Relaxed structures from a DFT study of these cases:
- a 2-atom Ti cluster on Si(111), with one H on each top Si atom
- a single Ti adatom on Si(111), with one H on each top Si atom
- a 3-atom Ti cluster on Si(111), with one H on each top Si atom

They can include metastable forms and reference structures, such as a clean host or a free molecule. Learned potentials proposed many of the starting structures, and made any amorphous part.

A slab (H18Si54Ti3, net moment 2 μB), relaxed in r2SCAN+rVV10 with the first 27 atoms held:
75
Lattice="11.531 0 0 -5.7655 9.9861 0 0 0 28.5" pbc="T T F"
H 1.922 1.11 2
H 5.766 1.11 2
H 9.609 1.11 2
H 0 4.438 2
H 3.844 4.438 2
H 7.687 4.438 2
H -1.922 7.767 2
H 1.922 7.767 2
H 5.766 7.767 2
Si 1.922 1.11 3.496
Si 5.766 1.11 3.496
Si 9.609 1.11 3.496
Si 0 4.438 3.496
Si 3.844 4.438 3.496
Si 7.687 4.438 3.496
Si -1.922 7.767 3.496
Si 1.922 7.767 3.496
Si 5.766 7.767 3.496
Si 0 0 4.28
Si 3.844 0 4.28
Si 7.687 0 4.28
Si -1.922 3.329 4.28
Si 1.922 3.329 4.28
Si 5.766 3.329 4.28
Si -3.844 6.657 4.28
Si 0 6.657 4.28
Si 3.844 6.657 4.28
Si 3.827 0.008 6.634
Si 7.697 0.009 6.636
Si 11.528 0.002 6.631
Si 1.918 3.321 6.636
Si 5.764 3.33 6.645
Si 9.607 3.316 6.636
Si -0.001 6.658 6.62
Si 3.848 6.665 6.636
Si 7.671 6.668 6.634
Si -0.004 2.216 7.436
Si 3.84 2.225 7.448
Si -1.93 5.55 7.372
Si 5.759 5.548 7.448
Si 1.917 5.55 7.395
Si -3.856 8.883 7.439
Si -0.006 8.882 7.373
Si 3.845 8.881 7.436
Si 7.679 2.224 7.462
Si -1.908 5.568 9.702
Si 1.909 5.555 9.732
Si -0.01 8.855 9.703
Si -0.002 2.248 9.792
Si 3.826 2.215 9.815
Si 7.694 2.215 9.84
Si 5.761 5.565 9.815
Si -3.844 8.877 9.796
Si 3.817 8.863 9.793
Si 5.747 1.07 10.533
Si 3.817 4.454 10.535
Si 7.713 4.475 10.533
Si 1.899 1.111 10.566
Si 9.622 1.102 10.575
Si -0.021 4.446 10.611
Si -1.931 7.772 10.599
Si 1.904 7.78 10.612
Si 5.753 7.786 10.566
H 5.717 0.937 12.044
H 3.722 4.508 12.046
H 7.815 4.568 12.044
H 1.899 1.113 12.063
H 9.625 1.1 12.072
H 5.751 7.786 12.063
Ti -1.224 5.96 12.388
Ti 1.196 5.965 12.37
Ti -0.009 8.062 12.389
H -0.005 5.202 13.607
H -1.279 7.393 13.622
H 1.256 7.385 13.609

A slab (H18Si54Ti3, net moment 2 μB), relaxed in r2SCAN+rVV10 with the first 27 atoms held:
75
Lattice="11.531 0 0 -5.7655 9.9861 0 0 0 28.5" pbc="T T F"
H 1.922 1.11 2
H 5.766 1.11 2
H 9.609 1.11 2
H 0 4.438 2
H 3.844 4.438 2
H 7.687 4.438 2
H -1.922 7.767 2
H 1.922 7.767 2
H 5.766 7.767 2
Si 1.922 1.11 3.496
Si 5.766 1.11 3.496
Si 9.609 1.11 3.496
Si 0 4.438 3.496
Si 3.844 4.438 3.496
Si 7.687 4.438 3.496
Si -1.922 7.767 3.496
Si 1.922 7.767 3.496
Si 5.766 7.767 3.496
Si 0 0 4.28
Si 3.844 0 4.28
Si 7.687 0 4.28
Si -1.922 3.329 4.28
Si 1.922 3.329 4.28
Si 5.766 3.329 4.28
Si -3.844 6.657 4.28
Si 0 6.657 4.28
Si 3.844 6.657 4.28
Si 0 0 6.624
Si 3.831 0.008 6.63
Si 7.7 0.008 6.63
Si 1.922 3.314 6.63
Si 5.766 3.329 6.639
Si 9.609 3.314 6.63
Si 0 6.657 6.617
Si 3.857 6.665 6.63
Si 7.674 6.665 6.63
Si 0 2.212 7.422
Si 3.847 2.221 7.436
Si 7.684 2.221 7.437
Si -1.925 5.546 7.361
Si 1.925 5.546 7.362
Si 5.765 5.544 7.437
Si -3.851 8.881 7.421
Si 0 8.881 7.361
Si 3.85 8.88 7.422
Si -1.913 5.553 9.687
Si 1.913 5.553 9.688
Si 0 8.867 9.687
Si 0 2.231 9.775
Si 3.834 2.214 9.8
Si 7.697 2.214 9.801
Si 5.766 5.559 9.801
Si -3.834 8.871 9.775
Si 3.834 8.871 9.775
Si 1.91 1.103 10.54
Si 5.765 1.078 10.506
Si 9.621 1.103 10.541
Si 3.816 4.454 10.507
Si 7.715 4.455 10.506
Si 5.766 7.781 10.541
Si 0 4.443 10.558
Si -1.919 7.765 10.556
Si 1.918 7.765 10.558
H 5.765 0.95 12.016
H 1.91 1.103 12.037
H 9.62 1.103 12.037
H 3.706 4.518 12.016
H 7.827 4.519 12.016
H 5.766 7.782 12.037
Ti -1.222 5.954 12.312
Ti 1.216 5.955 12.315
Ti -0.002 8.067 12.313
H -0.004 5.204 13.536
H -1.263 7.386 13.532
H 1.256 7.387 13.536

A slab (H18Si54Ti3, net moment 2 μB), relaxed in PBEsol with the first 27 atoms held:
75
Lattice="11.531 0 0 -5.7655 9.9861 0 0 0 28.5" pbc="T T F"
H 1.922 1.11 2
H 5.766 1.11 2
H 9.609 1.11 2
H 0 4.438 2
H 3.844 4.438 2
H 7.687 4.438 2
H -1.922 7.767 2
H 1.922 7.767 2
H 5.766 7.767 2
Si 1.922 1.11 3.496
Si 5.766 1.11 3.496
Si 9.609 1.11 3.496
Si 0 4.438 3.496
Si 3.844 4.438 3.496
Si 7.687 4.438 3.496
Si -1.922 7.767 3.496
Si 1.922 7.767 3.496
Si 5.766 7.767 3.496
Si 0 0 4.28
Si 3.844 0 4.28
Si 7.687 0 4.28
Si -1.922 3.329 4.28
Si 1.922 3.329 4.28
Si 5.766 3.329 4.28
Si -3.844 6.657 4.28
Si 0 6.657 4.28
Si 3.844 6.657 4.28
Si 0 0 6.617
Si 3.827 0.014 6.627
Si 7.704 0.014 6.627
Si 1.926 3.308 6.627
Si 5.766 3.329 6.64
Si 9.605 3.308 6.627
Si 0 6.657 6.611
Si 3.864 6.665 6.627
Si 7.667 6.665 6.627
Si -1.928 5.544 7.335
Si 1.928 5.544 7.335
Si 0 8.883 7.335
Si 0 2.21 7.409
Si 3.851 2.223 7.446
Si 7.68 2.223 7.446
Si 5.766 5.54 7.446
Si -3.852 8.881 7.409
Si 3.851 8.881 7.409
Si -1.914 5.553 9.651
Si 1.914 5.552 9.651
Si 0 8.867 9.651
Si 0 2.224 9.756
Si 3.836 2.215 9.813
Si 7.695 2.215 9.814
Si 5.766 5.557 9.814
Si -3.84 8.874 9.756
Si 3.84 8.874 9.756
Si 1.907 1.101 10.53
Si 5.765 1.06 10.509
Si 9.624 1.101 10.53
Si 0 4.438 10.513
Si 3.801 4.463 10.509
Si 7.731 4.463 10.509
Si -1.922 7.767 10.513
Si 1.922 7.767 10.513
Si 5.766 7.784 10.53
H 5.765 0.875 12.028
H 1.892 1.093 12.037
H 9.639 1.093 12.037
H 3.642 4.555 12.029
H 7.891 4.556 12.029
H 5.766 7.801 12.037
Ti -1.239 5.942 12.21
Ti 1.238 5.943 12.21
Ti -0.001 8.088 12.21
H -0.001 5.237 13.416
H -1.231 7.368 13.415
H 1.229 7.368 13.416

A slab (H18Si54Ti3, net moment 2 μB), relaxed in rev-vdW-DF2 with the first 27 atoms held:
75
Lattice="11.531 0 0 -5.7655 9.9861 0 0 0 28.5" pbc="T T F"
H 1.922 1.11 2
H 5.766 1.11 2
H 9.609 1.11 2
H 0 4.438 2
H 3.844 4.438 2
H 7.687 4.438 2
H -1.922 7.767 2
H 1.922 7.767 2
H 5.766 7.767 2
Si 1.922 1.11 3.496
Si 5.766 1.11 3.496
Si 9.609 1.11 3.496
Si 0 4.438 3.496
Si 3.844 4.438 3.496
Si 7.687 4.438 3.496
Si -1.922 7.767 3.496
Si 1.922 7.767 3.496
Si 5.766 7.767 3.496
Si 0 0 4.28
Si 3.844 0 4.28
Si 7.687 0 4.28
Si -1.922 3.329 4.28
Si 1.922 3.329 4.28
Si 5.766 3.329 4.28
Si -3.844 6.657 4.28
Si 0 6.657 4.28
Si 3.844 6.657 4.28
Si 0 0 6.632
Si 3.829 0.009 6.638
Si 7.702 0.009 6.638
Si 1.922 3.312 6.638
Si 5.766 3.329 6.647
Si 9.609 3.312 6.638
Si 0 6.657 6.623
Si 3.858 6.665 6.638
Si 7.673 6.666 6.638
Si 0 2.211 7.439
Si -1.925 5.546 7.373
Si 1.925 5.546 7.374
Si -3.851 8.88 7.439
Si 0 8.88 7.373
Si 3.851 8.88 7.439
Si 3.848 2.221 7.456
Si 7.684 2.221 7.456
Si 5.766 5.543 7.456
Si -1.908 5.556 9.707
Si 1.908 5.556 9.709
Si 0 8.86 9.708
Si 0 2.229 9.8
Si 3.835 2.214 9.828
Si 7.697 2.214 9.828
Si 5.766 5.558 9.828
Si -3.835 8.871 9.8
Si 3.835 8.871 9.8
Si 5.766 1.072 10.539
Si 3.812 4.456 10.539
Si 7.72 4.457 10.539
Si 1.91 1.102 10.574
Si 9.622 1.102 10.574
Si 0 4.438 10.597
Si -1.922 7.767 10.596
Si 1.922 7.767 10.597
Si 5.766 7.781 10.574
H 5.766 0.94 12.058
H 1.909 1.102 12.081
H 9.623 1.101 12.081
H 3.7 4.521 12.059
H 7.834 4.523 12.059
H 5.766 7.782 12.081
Ti -1.228 5.949 12.338
Ti 1.226 5.949 12.339
Ti -0.001 8.074 12.338
H -0.001 5.21 13.562
H -1.254 7.381 13.562
H 1.252 7.381 13.563
